Relaxed structures from a DFT study of Al on Hf's site in HfZrO4 (Pc); polar orthorhombic phase, Hf and Zr in alternate (001) planes

They can include metastable forms, forms that only their symmetry keeps from distorting, and reference structures, such as a clean host or a free molecule. Many lattices were held, and may come from another functional. Learned potentials proposed many of the starting structures, and made any amorphous part.

A supercell with the defect (1 Al, 23 Hf, 96 O and 24 Zr atoms, net moment 1 μB), relaxed in HSE06:
144
Lattice="-5.2731 -10.1022 5.0861 -5.25 5.0511 -10.1482 5.2808 -5.0511 -10.1641" pbc="T T T"
Zr -0.105 -1.211 -17.737
O -1.393 -4.881 -16.493
O -1.39 0.183 -16.487
O -0.712 -2.209 -15.957
Hf -2.448 -6.228 -15.227
Hf 0.21 -3.881 -15.234
Hf -2.428 -1.174 -15.226
O -3.82 -5.231 -13.959
O -1.19 -4.856 -13.978
O -3.82 -0.169 -13.988
O -1.175 0.178 -13.966
O 0.73 -2.835 -13.49
O -4.554 -7.93 -13.418
O -1.923 -7.24 -13.439
O -4.56 -2.862 -13.431
O -1.928 -2.171 -13.426
Zr -2.769 -8.919 -12.678
Zr -5.415 -6.239 -12.674
Zr -0.15 -6.213 -12.716
Zr -2.786 -3.864 -12.683
Zr -0.139 -1.196 -12.69
Zr -2.792 1.19 -12.686
Zr 2.477 -3.905 -12.638
O 1.052 -5.061 -11.569
O -4.039 -10.278 -11.392
O -1.42 -9.93 -11.385
O -4.075 -5.222 -11.401
O -1.484 -4.906 -11.413
O -4.054 -0.172 -11.42
O -1.424 0.189 -11.405
O 3.754 -4.951 -11.328
O -3.328 -7.897 -10.88
O -0.621 -7.254 -10.876
O -5.977 -7.244 -10.864
O -3.367 -2.843 -10.881
O 1.903 -2.808 -10.889
O -5.99 -2.189 -10.877
O -0.729 -2.212 -10.9
O -3.382 2.222 -10.88
Hf 0.197 -3.885 -10.167
Hf -2.444 -1.183 -10.158
Hf -2.458 -11.305 -10.124
Hf -5.08 -8.922 -10.141
Hf 0.138 -8.942 -10.083
Hf -2.453 -6.227 -10.139
Hf -5.088 -3.87 -10.141
Hf -5.086 1.176 -10.135
Al 3.06 -6.186 -9.917
O 1.572 -5.264 -9.036
O -3.814 -10.26 -8.878
O -1.187 -9.936 -8.876
O -3.8 -5.222 -8.888
O -6.445 -4.88 -8.872
O -1.153 -4.894 -8.895
O 4.122 -4.929 -8.881
O -3.817 -0.185 -8.9
O -6.447 0.168 -8.88
O -1.181 0.165 -8.884
O -4.55 -7.903 -8.354
O -1.903 -7.252 -8.369
O 3.349 -7.231 -8.352
O -7.186 -2.194 -8.355
O -1.911 -2.191 -8.363
O -4.54 2.168 -8.35
O -1.923 -12.292 -8.341
O 0.705 -7.95 -8.321
O -7.194 -7.235 -8.339
O -4.551 -2.872 -8.343
O 0.726 -2.903 -8.344
Zr 2.5 -3.908 -7.665
Zr -0.155 -11.31 -7.595
Zr -2.792 -8.911 -7.593
Zr 2.499 -8.896 -7.601
Zr -5.421 -6.238 -7.597
Zr -0.118 -6.244 -7.637
Zr -8.057 -3.872 -7.591
Zr -2.772 -3.863 -7.603
Zr -5.413 -1.192 -7.602
Zr -0.132 -1.206 -7.613
Zr -2.772 1.171 -7.619
O 1.232 -5.232 -6.385
O -4.031 -0.186 -6.353
O -4.062 -10.266 -6.324
O 1.217 -10.288 -6.33
O -1.416 -9.925 -6.328
O -9.35 -5.225 -6.31
O -4.048 -5.227 -6.328
O -6.689 -4.872 -6.31
O -1.4 -4.872 -6.342
O -1.399 0.189 -6.32
O -0.731 -12.322 -5.81
O -3.362 -7.897 -5.801
O 1.912 -7.905 -5.791
O -5.999 -7.255 -5.799
O -0.72 -7.25 -5.817
O -8.628 -2.854 -5.79
O -3.35 -2.856 -5.793
O 1.912 -2.858 -5.807
O -5.985 -2.202 -5.787
O -0.72 -2.201 -5.82
O -3.354 2.203 -5.833
Hf 0.165 -13.985 -5.056
Hf -2.456 -11.275 -5.066
Hf -5.097 -8.923 -5.06
Hf 0.177 -8.927 -5.077
Hf -2.443 -6.232 -5.087
Hf -5.086 -3.871 -5.057
Hf 0.196 -3.864 -5.091
Hf -2.446 -1.172 -5.08
Hf -7.715 -6.231 -5.047
O -3.823 -0.182 -3.851
O -3.829 -10.284 -3.802
O -1.198 -9.923 -3.804
O -9.071 -5.233 -3.789
O -3.816 -5.235 -3.808
O -6.441 -4.878 -3.783
O -1.202 -4.865 -3.819
O -1.192 0.173 -3.769
O -1.921 -12.304 -3.291
O -4.567 -7.911 -3.271
O -7.176 -7.236 -3.266
O -1.931 -7.228 -3.285
O -4.537 -2.869 -3.252
O 0.678 -2.864 -3.261
O -1.924 -2.197 -3.31
Zr -2.765 -3.872 -2.595
Zr -2.797 -8.909 -2.527
Zr -5.416 -6.23 -2.492
Zr -0.162 -6.24 -2.538
Zr -0.223 -1.199 -2.465
O -1.45 -4.846 -1.255
O -4.055 -10.275 -1.247
O -1.442 -9.915 -1.246
O -4.052 -5.088 -1.241
O -3.39 -7.859 -0.745
O -5.984 -7.238 -0.697
O -3.254 -2.541 -0.661
O -0.821 -2.211 -0.637
Hf -2.47 -11.286 0.014
Hf -5.095 -8.937 0.029
Hf -2.46 -6.221 0.019
O -3.833 -10.272 1.275
O -3.826 -5.218 1.27
O -4.561 -7.915 1.804
